Relaxed structures from a DFT study of the B20 CoSi(001) / 2.6 O atoms per nm² / B20 CoSi(001) junction

They can include metastable forms and reference structures, such as a clean host or a free molecule. Learned potentials proposed many of the starting structures, and made any amorphous part.

The stack (Co79O2Si79), relaxed in r2SCAN under constraints:
160
Lattice="8.7648 0 0 0 8.7648 0 0 0 34" pbc="T T F"
Si 0.047 0.868 6.547
Si 4.429 0.868 6.547
Co 0.915 3.106 6.5
Co 5.297 3.106 6.5
Si 0.047 5.25 6.547
Si 4.429 5.25 6.547
Co 0.915 7.488 6.5
Co 5.297 7.488 6.5
Co 2.191 0.915 7.415
Co 6.574 0.915 7.415
Si 3.059 3.059 7.368
Si 7.441 3.059 7.368
Co 2.191 5.297 7.415
Co 6.574 5.297 7.415
Si 3.059 7.441 7.368
Si 7.441 7.441 7.368
Co 0 0 8.691
Co 4.382 0 8.691
Si 0.868 2.238 8.738
Si 5.25 2.238 8.738
Co 0 4.382 8.691
Co 4.382 4.382 8.691
Si 0.868 6.621 8.738
Si 5.25 6.621 8.738
Si 2.238 0.047 9.559
Si 6.621 0.047 9.559
Co 3.106 2.191 9.606
Co 7.488 2.191 9.606
Si 2.238 4.429 9.559
Si 6.621 4.429 9.559
Co 3.106 6.574 9.606
Co 7.488 6.574 9.606
Si 0.042 0.861 10.927
Si 4.434 0.865 10.936
Co 0.911 3.103 10.879
Co 5.304 3.104 10.878
Si 0.05 5.249 10.944
Si 4.434 5.249 10.925
Co 0.915 7.483 10.889
Co 5.302 7.478 10.89
Co 2.185 0.894 11.778
Co 6.573 0.922 11.793
Si 3.05 3.046 11.755
Si 7.435 3.073 11.752
Co 2.198 5.28 11.806
Co 6.572 5.304 11.804
Si 3.061 7.423 11.762
Si 7.431 7.438 11.762
Co 4.417 4.341 13.026
Co 8.76 0.003 13.068
Si 0.877 2.244 13.1
Co 0 4.37 13.073
Si 0.894 6.618 13.126
Co 4.397 8.741 13.062
Si 5.279 2.265 13.171
Si 5.241 6.552 13.209
Si 2.236 0.031 13.924
Si 6.611 0.067 13.941
Co 3.102 2.134 13.941
Co 7.471 2.214 13.992
Si 2.395 4.427 14.019
Si 6.541 4.395 14.001
Co 3.093 6.597 13.981
Co 7.518 6.6 13.985
Co 0.935 3.109 15.231
Si 4.405 0.816 15.271
Si 0.054 0.885 15.299
Si 0.126 5.265 15.257
Co 0.94 7.52 15.277
Co 5.326 7.492 15.293
Co 4.577 5.047 15.425
Si 7.498 3.109 16.053
O 4.658 3.216 16.13
Co 6.809 5.349 16.069
Si 3.12 7.364 16.141
Si 7.481 7.519 16.12
Co 6.549 0.938 16.166
Co 2.186 0.958 16.19
Si 2.968 3.121 16.235
Co 2.16 5.3 16.219
O 5.294 5.14 17.254
Co 4.344 0.102 17.458
Co 8.741 0.075 17.475
Si 0.814 2.283 17.509
Si 5.15 2.296 17.52
Co 8.751 4.436 17.49
Si 0.873 6.676 17.516
Si 5.268 6.819 17.525
Si 2.198 0.101 18.331
Si 6.598 0.135 18.339
Co 7.366 2.326 18.299
Si 2.276 4.455 18.314
Co 3.04 2.247 18.432
Si 6.612 4.53 18.373
Co 3.059 6.641 18.438
Co 7.499 6.671 18.377
Si 4.373 0.944 19.737
Si 8.745 0.962 19.693
Co 0.848 3.168 19.651
Co 5.233 3.196 19.665
Si 0.022 5.324 19.703
Co 0.866 7.577 19.668
Co 5.248 7.57 19.659
Si 4.34 5.328 19.792
Si 3.003 3.142 20.537
Si 7.387 3.128 20.533
Si 7.393 7.517 20.53
Co 2.12 0.995 20.59
Co 6.526 1 20.568
Co 2.128 5.369 20.601
Co 6.514 5.367 20.56
Si 2.993 7.531 20.552
Co 4.333 0.073 21.871
Co 8.706 0.08 21.853
Si 0.808 2.32 21.906
Si 5.195 2.306 21.916
Co 4.332 4.451 21.892
Co 8.705 4.46 21.857
Si 0.81 6.7 21.91
Si 5.2 6.696 21.911
Si 2.181 0.128 22.732
Si 6.568 0.125 22.727
Si 2.179 4.507 22.737
Si 6.569 4.506 22.729
Co 3.048 2.27 22.772
Co 7.431 2.268 22.771
Co 3.048 6.654 22.772
Co 7.428 6.652 22.764
Si 4.374 0.941 24.102
Si 8.757 0.941 24.102
Co 0.859 3.179 24.055
Co 5.242 3.179 24.055
Si 4.374 5.323 24.102
Si 8.757 5.323 24.102
Co 0.859 7.561 24.055
Co 5.242 7.561 24.055
Si 3.004 3.132 24.923
Si 7.386 3.132 24.923
Si 3.004 7.514 24.923
Si 7.386 7.514 24.923
Co 2.136 0.988 24.97
Co 6.518 0.988 24.97
Co 2.136 5.37 24.97
Co 6.518 5.37 24.97
Co 4.327 0.073 26.247
Co 8.71 0.073 26.247
Co 4.327 4.455 26.247
Co 8.71 4.455 26.247
Si 0.812 2.311 26.294
Si 5.195 2.311 26.294
Si 0.812 6.694 26.294
Si 5.195 6.694 26.294
Si 2.183 0.12 27.114
Si 6.566 0.12 27.114
Si 2.183 4.503 27.114
Si 6.566 4.503 27.114
Co 3.051 2.264 27.161
Co 7.433 2.264 27.161
Co 3.051 6.647 27.161
Co 7.433 6.647 27.161

The stack (Co78O2Si78), relaxed in r2SCAN under constraints:
158
Lattice="8.7648 0 0 0 8.7648 0 0 0 34" pbc="T T F"
Si 0.047 0.868 6.547
Si 4.429 0.868 6.547
Co 0.915 3.106 6.5
Co 5.297 3.106 6.5
Si 0.047 5.25 6.547
Si 4.429 5.25 6.547
Co 0.915 7.488 6.5
Co 5.297 7.488 6.5
Co 2.191 0.915 7.415
Co 6.574 0.915 7.415
Si 3.059 3.059 7.368
Si 7.441 3.059 7.368
Co 2.191 5.297 7.415
Co 6.574 5.297 7.415
Si 3.059 7.441 7.368
Si 7.441 7.441 7.368
Co 0 0 8.691
Co 4.382 0 8.691
Si 0.868 2.238 8.738
Si 5.25 2.238 8.738
Co 0 4.382 8.691
Co 4.382 4.382 8.691
Si 0.868 6.621 8.738
Si 5.25 6.621 8.738
Si 2.238 0.047 9.559
Si 6.621 0.047 9.559
Co 3.106 2.191 9.606
Co 7.488 2.191 9.606
Si 2.238 4.429 9.559
Si 6.621 4.429 9.559
Co 3.106 6.574 9.606
Co 7.488 6.574 9.606
Si 0.046 0.87 10.936
Si 4.432 0.867 10.939
Co 0.904 3.109 10.902
Co 5.322 3.092 10.889
Si 4.438 5.239 10.913
Co 0.896 7.486 10.872
Co 5.304 7.482 10.881
Si 0.037 5.245 10.954
Si 3.044 7.455 11.725
Co 2.174 0.91 11.819
Co 6.578 0.924 11.807
Si 3.054 3.028 11.752
Si 7.448 3.059 11.799
Co 2.186 5.28 11.766
Co 6.588 5.272 11.796
Si 7.431 7.429 11.771
Co 4.371 4.355 12.998
Co 8.752 4.403 13.144
Si 5.244 6.586 13.09
Si 0.869 6.657 13.123
Co 0.004 8.745 13.089
Co 4.364 8.763 13.055
Si 0.87 2.231 13.158
Si 5.255 2.233 13.17
Co 3.05 6.52 13.813
Si 6.653 0.048 13.937
Si 2.282 4.406 13.914
Co 3.104 2.171 14.008
Co 7.517 2.168 14.044
Si 6.511 4.478 14.036
Co 7.479 6.548 14.014
Si 2.192 8.708 14.031
Co 5.339 7.551 15.177
Si 0.104 0.734 15.318
Co 5.302 3.042 15.31
Co 0.97 3.136 15.282
Si 4.378 0.812 15.372
Si 0.06 5.211 15.413
O 3.718 6.524 15.489
O 1.163 6.379 15.877
Si 3.096 3.093 16.136
Co 6.575 0.87 16.221
Co 2.183 0.959 16.182
Si 7.426 3.01 16.174
Si 7.332 7.403 16.209
Co 6.607 5.286 16.27
Si 4.528 6.326 16.89
Si 5.242 2.149 17.543
Si 0.865 2.177 17.54
Co 8.731 4.258 17.534
Si 0.993 6.506 17.527
Co 4.384 8.661 17.491
Co 8.753 8.705 17.473
Co 4.341 4.233 17.6
Si 2.255 8.671 18.228
Si 2.19 4.403 18.32
Si 6.595 8.683 18.349
Co 3.102 2.091 18.427
Co 7.469 2.092 18.436
Si 6.579 4.432 18.365
Co 7.618 6.502 18.406
Co 3.079 6.471 18.556
Si 0.051 0.8 19.728
Si 4.417 0.761 19.717
Co 0.919 3.039 19.697
Co 5.304 3.017 19.696
Si 4.456 5.186 19.75
Co 5.291 7.428 19.728
Co 0.929 7.456 19.703
Si 0.054 5.174 19.754
Si 3.058 2.998 20.548
Si 7.439 7.379 20.538
Co 2.177 0.848 20.61
Co 6.557 0.853 20.613
Si 7.439 2.996 20.551
Co 6.582 5.241 20.613
Si 3.057 7.392 20.598
Co 2.165 5.233 20.65
Si 0.867 2.173 21.933
Si 5.246 2.174 21.935
Co 4.384 4.313 21.894
Co 8.759 4.31 21.897
Si 0.863 6.564 21.943
Si 5.25 6.562 21.932
Co 4.384 8.715 21.91
Co 8.761 8.701 21.891
Co 3.104 2.132 22.803
Co 7.489 2.131 22.803
Si 2.244 4.364 22.763
Si 6.62 4.37 22.756
Co 3.108 6.514 22.811
Co 7.489 6.515 22.805
Si 2.236 8.756 22.755
Si 6.623 8.751 22.753
Si 0.05 0.803 24.132
Si 4.432 0.803 24.132
Co 0.917 3.041 24.085
Co 5.299 3.041 24.085
Si 0.05 5.185 24.132
Si 4.432 5.185 24.132
Co 0.917 7.424 24.085
Co 5.299 7.424 24.085
Co 2.194 0.85 24.999
Co 6.576 0.85 24.999
Si 3.061 2.994 24.952
Si 7.444 2.994 24.952
Co 2.194 5.232 24.999
Co 6.576 5.232 24.999
Si 3.061 7.377 24.952
Si 7.444 7.377 24.952
Si 0.87 2.174 26.323
Si 5.252 2.174 26.323
Co 0.002 4.318 26.276
Co 4.385 4.318 26.276
Si 0.87 6.556 26.323
Si 5.252 6.556 26.323
Co 0.002 8.7 26.276
Co 4.385 8.7 26.276
Si 2.241 4.365 27.143
Si 6.623 4.365 27.143
Si 2.241 8.747 27.143
Si 6.623 8.747 27.143
Co 3.108 2.127 27.191
Co 7.491 2.127 27.191
Co 3.108 6.509 27.191
Co 7.491 6.509 27.191

The stack (Co78O2Si78), relaxed in r2SCAN under constraints:
158
Lattice="8.7648 0 0 0 8.7648 0 0 0 34" pbc="T T F"
Si 0.047 0.868 6.547
Si 4.429 0.868 6.547
Co 0.915 3.106 6.5
Co 5.297 3.106 6.5
Si 0.047 5.25 6.547
Si 4.429 5.25 6.547
Co 0.915 7.488 6.5
Co 5.297 7.488 6.5
Co 2.191 0.915 7.415
Co 6.574 0.915 7.415
Si 3.059 3.059 7.368
Si 7.441 3.059 7.368
Co 2.191 5.297 7.415
Co 6.574 5.297 7.415
Si 3.059 7.441 7.368
Si 7.441 7.441 7.368
Co 0 0 8.691
Co 4.382 0 8.691
Si 0.868 2.238 8.738
Si 5.25 2.238 8.738
Co 0 4.382 8.691
Co 4.382 4.382 8.691
Si 0.868 6.621 8.738
Si 5.25 6.621 8.738
Si 2.238 0.047 9.559
Si 6.621 0.047 9.559
Co 3.106 2.191 9.606
Co 7.488 2.191 9.606
Si 2.238 4.429 9.559
Si 6.621 4.429 9.559
Co 3.106 6.574 9.606
Co 7.488 6.574 9.606
Si 0.053 0.862 10.929
Si 4.435 0.861 10.933
Co 0.931 3.097 10.904
Co 5.304 3.103 10.876
Si 4.42 5.242 10.943
Si 0.055 5.259 10.9
Co 0.92 7.488 10.893
Co 5.304 7.478 10.885
Si 3.09 3.04 11.732
Co 2.172 0.921 11.835
Co 6.593 0.906 11.797
Si 7.424 3.061 11.751
Co 2.196 5.286 11.814
Co 6.539 5.31 11.797
Si 3.048 7.423 11.761
Si 7.436 7.434 11.764
Co 8.69 4.452 12.956
Co 4.401 8.718 13.029
Si 0.791 2.306 13.146
Si 5.321 2.25 13.115
Co 4.352 4.348 13.088
Co 0 8.761 13.092
Si 0.812 6.589 13.15
Si 5.242 6.582 13.158
Co 3.305 1.999 13.928
Si 2.26 0.003 13.96
Si 6.613 0.04 13.962
Co 7.507 2.178 14.033
Si 6.688 4.443 14.004
Si 2.079 4.576 14.014
Co 3.098 6.56 14.013
Co 7.467 6.558 13.995
O 1.796 2.962 14.407
Co 0.895 7.468 15.248
Si 0.042 0.797 15.316
Co 5.355 3.11 15.256
Si 4.31 5.113 15.332
Co 5.305 7.481 15.27
Si 4.446 0.878 15.38
Si 7.477 7.345 16.12
Si 3.05 7.379 16.144
Co 2.177 0.816 16.205
Co 6.619 0.966 16.198
Si 7.591 3.251 16.162
Co 6.455 5.29 16.18
Co 2.119 5.293 16.263
O 0.5 3.631 16.38
Co 8.745 0.012 17.448
Si 5.196 2.258 17.442
Si 0.92 2.352 17.446
Co 4.373 4.36 17.455
Si 0.823 6.627 17.464
Si 5.24 6.609 17.503
Co 4.369 8.745 17.458
Si 6.673 4.375 18.235
Si 2.226 0.036 18.315
Si 6.617 0.056 18.302
Co 7.518 2.195 18.347
Co 3.102 2.185 18.377
Si 2.332 4.402 18.357
Co 7.518 6.509 18.358
Co 3.102 6.559 18.379
Co 0.923 3.129 19.618
Co 5.295 3.099 19.611
Co 0.902 7.484 19.63
Co 5.312 7.483 19.624
Si 0.047 0.877 19.678
Si 4.43 0.863 19.671
Si 0.055 5.226 19.68
Si 4.449 5.238 19.675
Co 6.57 0.92 20.544
Si 3.068 3.044 20.515
Si 7.453 3.066 20.469
Co 6.574 5.283 20.545
Si 3.053 7.435 20.502
Si 7.442 7.435 20.495
Co 2.18 0.915 20.55
Co 2.196 5.282 20.56
Co 0.007 4.372 21.835
Co 4.391 4.376 21.831
Co 0.002 8.758 21.826
Co 4.385 8.757 21.817
Si 0.869 2.23 21.878
Si 5.256 2.235 21.866
Si 0.866 6.613 21.866
Si 5.255 6.613 21.867
Si 2.245 0.041 22.69
Si 6.625 0.045 22.686
Co 3.112 2.185 22.737
Co 7.493 2.189 22.73
Si 2.248 4.424 22.695
Si 6.628 4.424 22.687
Co 3.109 6.571 22.731
Co 7.49 6.57 22.732
Co 0.922 3.098 24.014
Co 5.305 3.098 24.014
Co 0.922 7.48 24.014
Co 5.305 7.48 24.014
Si 0.055 0.859 24.061
Si 4.437 0.859 24.061
Si 0.055 5.242 24.061
Si 4.437 5.242 24.061
Co 2.199 0.907 24.928
Co 6.581 0.907 24.928
Si 3.066 3.051 24.881
Si 7.449 3.051 24.881
Co 2.199 5.289 24.928
Co 6.581 5.289 24.928
Si 3.066 7.433 24.881
Si 7.449 7.433 24.881
Co 0.008 4.374 26.205
Co 4.39 4.374 26.205
Co 0.008 8.757 26.205
Co 4.39 8.757 26.205
Si 0.875 2.23 26.252
Si 5.258 2.23 26.252
Si 0.875 6.613 26.252
Si 5.258 6.613 26.252
Si 2.246 0.039 27.073
Si 6.628 0.039 27.073
Co 3.114 2.183 27.12
Co 7.496 2.183 27.12
Si 2.246 4.421 27.073
Si 6.628 4.421 27.073
Co 3.114 6.565 27.12
Co 7.496 6.565 27.12

The stack (Co78O2Si78), relaxed in r2SCAN under constraints:
158
Lattice="8.7648 0 0 0 8.7648 0 0 0 34" pbc="T T F"
Si 0.047 0.868 6.547
Si 4.429 0.868 6.547
Co 0.915 3.106 6.5
Co 5.297 3.106 6.5
Si 0.047 5.25 6.547
Si 4.429 5.25 6.547
Co 0.915 7.488 6.5
Co 5.297 7.488 6.5
Co 2.191 0.915 7.415
Co 6.574 0.915 7.415
Si 3.059 3.059 7.368
Si 7.441 3.059 7.368
Co 2.191 5.297 7.415
Co 6.574 5.297 7.415
Si 3.059 7.441 7.368
Si 7.441 7.441 7.368
Co 0 0 8.691
Co 4.382 0 8.691
Si 0.868 2.238 8.738
Si 5.25 2.238 8.738
Co 0 4.382 8.691
Co 4.382 4.382 8.691
Si 0.868 6.621 8.738
Si 5.25 6.621 8.738
Si 2.238 0.047 9.559
Si 6.621 0.047 9.559
Co 3.106 2.191 9.606
Co 7.488 2.191 9.606
Si 2.238 4.429 9.559
Si 6.621 4.429 9.559
Co 3.106 6.574 9.606
Co 7.488 6.574 9.606
Si 0.04 0.871 10.942
Si 4.435 0.867 10.943
Co 0.9 3.112 10.902
Co 5.323 3.095 10.893
Si 4.442 5.244 10.917
Co 0.895 7.49 10.872
Co 5.312 7.484 10.883
Si 0.035 5.248 10.957
Co 2.186 5.278 11.75
Si 3.055 7.465 11.703
Co 2.173 0.915 11.814
Co 6.577 0.918 11.822
Si 3.053 3.031 11.752
Si 7.449 3.063 11.802
Co 6.59 5.281 11.803
Si 7.432 7.431 11.781
Co 4.368 4.357 13
Si 5.266 6.582 13.126
Si 0.872 6.657 13.127
Co 4.389 8.754 13.072
Co 8.755 8.752 13.1
Si 0.867 2.247 13.16
Si 5.249 2.235 13.164
Co 8.751 4.42 13.15
Co 3.069 6.523 13.749
Si 2.28 4.42 13.905
Si 6.624 0.029 13.98
Co 3.096 2.158 14.017
Co 7.507 2.176 14.032
Si 6.524 4.49 14.039
Si 2.187 8.708 13.984
Co 7.492 6.566 14.05
Si 0.084 0.788 15.315
Co 5.287 3.062 15.289
Co 0.99 3.156 15.287
Co 5.315 7.48 15.285
Si 4.406 0.819 15.352
Si 0.129 5.27 15.525
O 3.623 6.57 15.503
O 1.145 6.485 15.927
Si 7.417 3.028 16.147
Si 3.1 3.103 16.143
Co 2.193 0.816 16.168
Co 6.55 0.922 16.219
Co 6.665 5.308 16.24
Si 7.429 7.442 16.216
Si 2.467 7.254 16.47
Co 8.714 0.083 17.472
Si 0.881 2.211 17.513
Si 5.222 2.244 17.533
Co 8.697 4.231 17.516
Si 5.211 6.571 17.51
Co 4.377 8.751 17.515
Co 4.345 4.349 17.565
Si 2.144 4.608 18.211
Si 2.187 0.018 18.356
Si 6.614 0.034 18.353
Co 3.078 2.159 18.403
Co 7.45 2.169 18.448
Si 6.595 4.446 18.359
Co 7.447 6.579 18.412
Co 3.153 6.609 18.511
Co 0.928 3.138 19.65
Si 0.085 5.307 19.628
Si 0.044 0.873 19.724
Si 4.415 0.869 19.722
Co 5.29 3.096 19.69
Si 4.434 5.241 19.736
Co 0.909 7.521 19.724
Co 5.301 7.519 19.697
Si 3.047 3.105 20.514
Si 7.444 3.097 20.537
Si 7.451 7.455 20.531
Co 6.555 0.945 20.61
Co 2.175 0.958 20.611
Co 2.178 5.337 20.605
Co 6.56 5.325 20.607
Si 3.045 7.482 20.582
Co 0.003 4.42 21.845
Co 4.383 0.033 21.892
Co 8.757 0.036 21.882
Si 0.864 2.284 21.91
Si 5.243 2.267 21.925
Co 4.378 4.403 21.885
Si 5.248 6.649 21.923
Si 0.862 6.655 21.918
Si 2.237 0.088 22.744
Si 6.625 0.08 22.741
Si 2.236 4.464 22.735
Si 6.629 4.462 22.736
Co 3.104 2.231 22.788
Co 7.493 2.231 22.786
Co 3.105 6.608 22.797
Co 7.491 6.606 22.79
Si 0.051 0.901 24.115
Si 4.434 0.901 24.115
Co 0.919 3.139 24.068
Co 5.301 3.139 24.068
Si 0.051 5.283 24.115
Si 4.434 5.283 24.115
Co 0.919 7.521 24.068
Co 5.301 7.521 24.068
Si 3.063 3.092 24.935
Si 7.445 3.092 24.935
Si 3.063 7.474 24.935
Si 7.445 7.474 24.935
Co 2.196 0.948 24.983
Co 6.578 0.948 24.983
Co 2.196 5.33 24.983
Co 6.578 5.33 24.983
Co 0.004 0.033 26.259
Co 4.387 0.033 26.259
Si 0.872 2.271 26.306
Si 5.254 2.271 26.306
Co 0.004 4.415 26.259
Co 4.387 4.415 26.259
Si 0.872 6.654 26.306
Si 5.254 6.654 26.306
Si 2.243 0.08 27.127
Si 6.625 0.08 27.127
Si 2.243 4.463 27.127
Si 6.625 4.463 27.127
Co 3.11 2.224 27.174
Co 7.493 2.224 27.174
Co 3.11 6.607 27.174
Co 7.493 6.607 27.174

The stack (Co78O2Si78), relaxed in r2SCAN under constraints:
158
Lattice="8.7648 0 0 0 8.7648 0 0 0 34" pbc="T T F"
Si 0.047 0.868 6.547
Si 4.429 0.868 6.547
Co 0.915 3.106 6.5
Co 5.297 3.106 6.5
Si 0.047 5.25 6.547
Si 4.429 5.25 6.547
Co 0.915 7.488 6.5
Co 5.297 7.488 6.5
Co 2.191 0.915 7.415
Co 6.574 0.915 7.415
Si 3.059 3.059 7.368
Si 7.441 3.059 7.368
Co 2.191 5.297 7.415
Co 6.574 5.297 7.415
Si 3.059 7.441 7.368
Si 7.441 7.441 7.368
Co 0 0 8.691
Co 4.382 0 8.691
Si 0.868 2.238 8.738
Si 5.25 2.238 8.738
Co 0 4.382 8.691
Co 4.382 4.382 8.691
Si 0.868 6.621 8.738
Si 5.25 6.621 8.738
Si 2.238 0.047 9.559
Si 6.621 0.047 9.559
Co 3.106 2.191 9.606
Co 7.488 2.191 9.606
Si 2.238 4.429 9.559
Si 6.621 4.429 9.559
Co 3.106 6.574 9.606
Co 7.488 6.574 9.606
Si 0.049 0.865 10.935
Si 4.431 0.865 10.943
Co 0.911 3.103 10.892
Co 5.306 3.097 10.87
Si 0.05 5.25 10.941
Si 4.431 5.252 10.918
Co 0.922 7.488 10.887
Co 5.298 7.479 10.896
Si 7.443 3.049 11.743
Co 2.19 0.921 11.817
Co 6.574 0.911 11.789
Si 3.051 3.05 11.752
Co 2.187 5.283 11.811
Co 6.572 5.305 11.78
Si 3.063 7.429 11.768
Si 7.431 7.441 11.755
Co 4.397 4.342 12.999
Si 0.872 2.245 13.133
Co 8.736 4.37 13.083
Si 0.884 6.629 13.118
Co 0.001 8.755 13.072
Co 4.379 8.76 13.074
Si 5.288 2.263 13.167
Si 5.247 6.535 13.24
Si 6.603 0.032 13.941
Si 6.547 4.36 13.899
Si 2.236 0.034 13.96
Co 7.488 2.14 13.983
Co 3.154 2.193 14.042
Si 2.354 4.435 14.021
Co 3.079 6.591 13.971
Co 7.515 6.573 13.991
Si 0.128 5.27 15.234
Si 4.417 0.844 15.339
Si 0.017 0.855 15.329
Co 0.865 3.122 15.266
Co 0.909 7.484 15.305
Co 5.304 7.511 15.267
Co 4.49 5.075 15.445
O 6.22 4.239 15.561
Si 7.316 3.044 16.132
Si 3.048 3.096 16.141
Si 3.113 7.338 16.122
Co 2.158 0.937 16.2
Co 6.499 0.918 16.216
Co 2.141 5.296 16.243
Si 7.375 7.289 16.172
O 6.96 6.049 17.292
Co 8.676 4.493 17.423
Si 5.254 6.343 17.398
Co 8.688 8.737 17.438
Si 0.807 2.304 17.494
Co 4.376 8.678 17.463
Si 5.2 2.25 17.599
Co 4.184 4.3 17.63
Si 0.872 6.642 17.571
Si 2.197 0.038 18.316
Si 6.586 0.056 18.349
Co 7.426 2.198 18.342
Co 3.028 2.161 18.425
Si 2.119 4.451 18.386
Co 3.072 6.577 18.417
Co 0.814 3.133 19.647
Si 8.654 5.314 19.647
Co 0.837 7.497 19.645
Co 5.273 7.475 19.617
Si 4.368 0.842 19.7
Si 8.736 0.872 19.676
Co 5.223 3.098 19.69
Si 4.467 5.243 19.683
Si 7.352 3.131 20.442
Si 2.979 3.075 20.525
Si 3.007 7.442 20.53
Si 7.399 7.391 20.45
Co 2.102 0.917 20.572
Co 6.514 0.945 20.563
Co 2.1 5.324 20.573
Co 6.521 5.316 20.645
Co 4.318 0.008 21.848
Co 4.313 4.391 21.846
Co 8.688 4.385 21.848
Co 8.684 8.763 21.831
Si 0.781 2.248 21.88
Si 5.185 2.247 21.892
Si 0.788 6.623 21.891
Si 5.182 6.639 21.887
Si 2.165 0.056 22.707
Si 6.557 0.054 22.7
Si 2.163 4.441 22.705
Si 6.558 4.435 22.728
Co 3.034 2.203 22.754
Co 7.423 2.202 22.757
Co 3.035 6.582 22.758
Co 7.427 6.591 22.773
Co 0.844 3.112 24.038
Co 5.227 3.112 24.038
Co 0.844 7.494 24.038
Co 5.227 7.494 24.038
Si 4.359 0.873 24.085
Si 8.741 0.873 24.085
Si 4.359 5.256 24.085
Si 8.741 5.256 24.085
Si 2.988 3.065 24.906
Si 7.371 3.065 24.906
Si 2.988 7.447 24.906
Si 7.371 7.447 24.906
Co 2.121 0.921 24.953
Co 6.503 0.921 24.953
Co 2.121 5.303 24.953
Co 6.503 5.303 24.953
Co 4.312 0.006 26.229
Co 8.694 0.006 26.229
Co 4.312 4.388 26.229
Co 8.694 4.388 26.229
Si 0.797 2.244 26.276
Si 5.18 2.244 26.276
Si 0.797 6.627 26.276
Si 5.18 6.627 26.276
Si 2.168 0.053 27.097
Si 6.55 0.053 27.097
Co 3.035 2.197 27.144
Co 7.418 2.197 27.144
Si 2.168 4.435 27.097
Si 6.55 4.435 27.097
Co 3.035 6.579 27.144
Co 7.418 6.579 27.144

The stack (Co80O2Si80), relaxed in r2SCAN under constraints:
162
Lattice="8.7648 0 0 0 8.7648 0 0 0 34" pbc="T T F"
Si 0.047 0.868 6.547
Si 4.429 0.868 6.547
Co 0.915 3.106 6.5
Co 5.297 3.106 6.5
Si 0.047 5.25 6.547
Si 4.429 5.25 6.547
Co 0.915 7.488 6.5
Co 5.297 7.488 6.5
Co 2.191 0.915 7.415
Co 6.574 0.915 7.415
Si 3.059 3.059 7.368
Si 7.441 3.059 7.368
Co 2.191 5.297 7.415
Co 6.574 5.297 7.415
Si 3.059 7.441 7.368
Si 7.441 7.441 7.368
Co 0 0 8.691
Co 4.382 0 8.691
Si 0.868 2.238 8.738
Si 5.25 2.238 8.738
Co 0 4.382 8.691
Co 4.382 4.382 8.691
Si 0.868 6.621 8.738
Si 5.25 6.621 8.738
Si 2.238 0.047 9.559
Si 6.621 0.047 9.559
Co 3.106 2.191 9.606
Co 7.488 2.191 9.606
Si 2.238 4.429 9.559
Si 6.621 4.429 9.559
Co 3.106 6.574 9.606
Co 7.488 6.574 9.606
Si 0.041 0.867 10.935
Si 4.439 0.862 10.936
Co 0.912 3.095 10.922
Co 5.312 3.086 10.894
Si 0.036 5.233 10.933
Si 4.447 5.251 10.922
Co 0.886 7.487 10.881
Co 5.306 7.488 10.889
Si 3.117 3.031 11.723
Si 3.047 7.491 11.685
Co 2.188 0.923 11.806
Co 6.57 0.918 11.82
Si 7.436 3.056 11.777
Co 2.181 5.299 11.781
Co 6.604 5.287 11.794
Si 7.441 7.442 11.759
Co 4.482 4.389 13.038
Co 8.733 0.003 13.112
Co 8.744 4.368 13.137
Si 0.804 6.629 13.109
Si 5.322 6.643 13.117
Co 4.379 8.751 13.101
Si 0.785 2.151 13.168
Si 5.245 2.228 13.181
Si 2.123 4.11 13.681
Co 3.036 6.681 13.773
Si 2.18 0.044 13.978
Si 6.645 0.082 13.969
Co 3.08 2.136 14.043
Si 6.585 4.432 14.009
Co 7.487 6.546 14.044
Co 7.455 2.2 14.072
O 2.708 5.138 14.843
Co 0.842 7.482 15.345
Si 0 0.857 15.442
Co 0.845 3.022 15.395
Co 5.241 3.078 15.374
Si 4.412 5.133 15.396
Si 8.7 5.181 15.438
O 3.9 6.816 15.445
Co 5.499 7.682 15.374
Si 4.413 0.889 15.456
Co 2.159 0.838 16.309
Si 2.983 2.96 16.313
Si 7.388 3.051 16.26
Co 6.511 5.299 16.316
Si 7.47 7.416 16.285
Co 6.571 0.946 16.36
Co 1.899 5.21 16.523
Si 2.761 7.447 16.544
Co 4.354 0.001 17.644
Co 4.316 4.369 17.581
Co 8.731 8.746 17.638
Si 0.811 2.206 17.664
Si 5.206 2.23 17.671
Co 8.643 4.316 17.668
Si 5.236 6.618 17.731
Si 0.739 6.58 17.76
Si 6.574 0.037 18.497
Si 6.54 4.409 18.496
Si 2.179 0.062 18.562
Co 3.055 2.168 18.551
Co 7.435 2.168 18.559
Si 2.191 4.384 18.56
Co 3.06 6.564 18.584
Co 7.412 6.558 18.575
Co 0.854 3.069 19.838
Co 5.231 3.093 19.826
Si 8.746 0.849 19.894
Si 4.38 0.853 19.887
Si 4.375 5.229 19.888
Si 8.734 5.211 19.902
Co 0.847 7.468 19.856
Co 5.249 7.48 19.856
Si 3.003 3.037 20.713
Si 7.377 3.04 20.705
Si 3.001 7.426 20.723
Si 7.379 7.425 20.724
Co 2.133 0.9 20.762
Co 6.515 0.899 20.755
Co 2.129 5.276 20.752
Co 6.51 5.274 20.757
Co 4.324 4.365 22.036
Co 8.705 4.361 22.041
Co 8.706 8.748 22.042
Co 4.325 8.752 22.04
Si 0.805 2.219 22.085
Si 5.191 2.221 22.081
Si 0.805 6.598 22.087
Si 5.19 6.603 22.086
Si 2.179 0.032 22.908
Si 6.561 0.033 22.905
Co 3.045 2.178 22.943
Co 7.424 2.178 22.943
Si 2.179 4.412 22.905
Si 6.561 4.413 22.906
Co 3.042 6.558 22.943
Co 7.424 6.559 22.946
Co 0.854 3.086 24.229
Co 5.236 3.086 24.229
Co 0.854 7.468 24.229
Co 5.236 7.468 24.229
Si 4.369 0.847 24.276
Si 8.751 0.847 24.276
Si 4.369 5.23 24.276
Si 8.751 5.23 24.276
Co 2.131 0.895 25.144
Co 6.513 0.895 25.144
Si 2.998 3.039 25.096
Si 7.38 3.039 25.096
Co 2.131 5.277 25.144
Co 6.513 5.277 25.144
Si 2.998 7.421 25.096
Si 7.38 7.421 25.096
Co 4.322 4.362 26.42
Co 8.704 4.362 26.42
Co 4.322 8.745 26.42
Co 8.704 8.745 26.42
Si 0.807 2.218 26.467
Si 5.189 2.218 26.467
Si 0.807 6.601 26.467
Si 5.189 6.601 26.467
Si 2.178 0.027 27.288
Si 6.56 0.027 27.288
Co 3.045 2.171 27.335
Co 7.428 2.171 27.335
Si 2.178 4.409 27.288
Si 6.56 4.409 27.288
Co 3.045 6.553 27.335
Co 7.428 6.553 27.335
